Relaxed structures: Fm-3m SnF3(110) on F-43m YNiBi(110)

1 cell of SnF3(110) on 2 of YNiBi(110), with [1-10] along [001]; the film is strained by +4.7% and +4.7% in the plane and −5.3% along its normal. The learned potential PET-MAD placed the film on the substrate, for up to three pairs of terminations. DFT then relaxed up to 6 Å on each side of the interface, with the rest of the substrate held and the rest of the film rigid, and the same atoms of each slab alone.

The interface (20 Bi, 36 F, 20 Ni, 12 Sn and 20 Y atoms), relaxed in r2SCAN+rVV10:
108
Lattice="0 6.4275 0 -9.0898 0 0 0 0 51.84" pbc="T T F"
Bi -6.817 0.04 6.73
Bi -2.272 0.04 6.73
Y -6.82 3.206 6.901
Y -2.275 3.206 6.901
Ni -4.548 1.529 7.055
Ni -0.004 1.529 7.055
Bi -4.548 3.231 9.138
Bi -0.003 3.231 9.138
Ni -6.818 4.821 9.107
Ni -2.273 4.821 9.107
Y -4.546 6.426 9.117
Y -0.001 6.426 9.117
Bi -6.817 0 11.415
Bi -2.272 0 11.415
Ni -4.545 1.607 11.415
Ni 0 1.607 11.415
Y -6.817 3.214 11.415
Y -2.272 3.214 11.415
Y -4.545 0 13.687
Y 0 0 13.687
Bi -4.545 3.214 13.687
Bi 0 3.214 13.687
Ni -6.817 4.821 13.687
Ni -2.272 4.821 13.687
Bi -6.817 0 15.96
Bi -2.272 0 15.96
Ni -4.545 1.607 15.96
Ni 0 1.607 15.96
Y -6.817 3.214 15.96
Y -2.272 3.214 15.96
Y -4.545 0 18.232
Y 0 0 18.232
Bi -4.545 3.214 18.232
Bi 0 3.214 18.232
Ni -6.817 4.821 18.232
Ni -2.272 4.821 18.232
Bi -6.817 0 20.505
Bi -2.272 0 20.505
Ni -4.545 1.607 20.505
Ni 0 1.607 20.505
Y -6.817 3.214 20.505
Y -2.272 3.214 20.505
Bi -9.086 3.202 22.765
Bi -4.549 3.204 22.763
Ni -6.816 4.826 22.788
Ni -2.273 4.83 22.765
Y -9.086 6.417 22.796
Y -4.549 6.42 22.795
Bi -2.281 0.01 25.05
Y -6.812 3.157 25.046
Y -2.277 3.189 25.026
Ni -4.543 1.59 25.078
Ni -0.006 1.581 25.075
Bi -6.809 6.396 25.09
Ni -6.817 4.656 27.211
Ni -2.26 4.779 27.186
Bi -4.499 3.388 27.293
Bi -0.037 3.386 27.265
Y -9.039 0.263 27.617
Y -4.622 0.259 27.717
F -2.244 0.308 28.289
F -6.893 0.757 28.253
F -0.044 5.616 29.588
Sn -6.865 4.908 29.758
F -4.628 6.092 29.75
Sn -2.149 4.771 29.921
F -1.072 3.052 31.09
F -7.141 3.404 31.114
F -1.603 0.268 31.194
F -7.078 6.285 31.246
F -3.477 2.025 32.109
Sn -6.465 1.676 32.484
Sn -1.597 1.739 32.511
F -8.69 1.61 32.846
F -1.83 0.332 33.889
F -1.778 3.156 33.881
F -6.388 3.549 34
F -6.314 6.369 34.01
F -8.333 4.927 35.402
Sn -6.344 4.955 35.403
F -4.353 4.993 35.41
Sn -1.798 4.954 35.397
F -6.375 3.546 36.797
F -6.323 6.37 36.789
F -1.843 0.336 36.908
F -1.769 3.155 36.918
Sn -6.343 1.74 38.306
F -3.788 1.713 38.31
Sn -1.799 1.742 38.311
F -8.898 1.78 38.319
F -1.83 0.332 39.706
F -1.778 3.156 39.698
F -6.388 3.549 39.817
F -6.314 6.369 39.827
F -8.493 4.979 41.1
Sn -6.516 4.956 41.213
Sn -1.822 4.952 41.266
F -4.614 4.925 41.568
F -6.722 0.157 42.431
F -6.753 3.333 42.431
F -1.461 0.237 42.771
F -1.429 3.249 42.777
F -4.502 1.752 43.164
F -8.365 1.743 43.793
Sn -6.324 1.748 43.821
Sn -1.391 1.741 44.158
F -6.26 0.311 45.072
F -6.263 3.189 45.07

The strained slab of Fm-3m SnF3(110) alone (36 F and 12 Sn atoms), relaxed in r2SCAN+rVV10:
48
Lattice="0 6.4275 0 -9.0898 0 0 0 0 30.24" pbc="T T F"
F -1.036 3.511 7.198
F -1.047 6.316 7.191
F -3.588 4.906 7.545
Sn -5.727 4.906 7.688
Sn -1.696 4.914 8.304
F -5.599 3.421 9.086
F -5.596 6.396 9.08
F -2.642 0.119 9.335
F -2.632 3.278 9.34
F -0.451 4.919 9.759
F -0.344 1.681 9.908
Sn -6.321 1.691 10.475
Sn -2.15 1.696 10.53
F -4.129 1.711 10.93
F -1.859 0.283 11.88
F -1.808 3.106 11.872
F -6.418 3.5 11.991
F -6.344 6.319 12.001
F -8.362 4.877 13.393
Sn -6.373 4.906 13.394
F -4.382 4.944 13.401
Sn -1.828 4.904 13.388
F -6.404 3.496 14.788
F -6.353 6.32 14.781
F -1.873 0.286 14.9
F -1.799 3.106 14.909
F -8.927 1.73 16.31
Sn -6.373 1.69 16.297
F -3.817 1.663 16.302
Sn -1.828 1.692 16.303
F -1.859 0.283 17.697
F -1.808 3.106 17.689
F -6.418 3.5 17.808
F -6.344 6.319 17.818
F -8.523 4.929 19.091
Sn -6.546 4.907 19.204
Sn -1.852 4.902 19.257
F -4.644 4.875 19.559
F -6.752 0.108 20.422
F -6.783 3.283 20.422
F -1.49 0.187 20.763
F -1.458 3.199 20.768
F -4.532 1.703 21.155
F -8.395 1.693 21.784
Sn -6.354 1.699 21.813
Sn -1.421 1.691 22.149
F -6.289 0.262 23.063
F -6.292 3.139 23.061
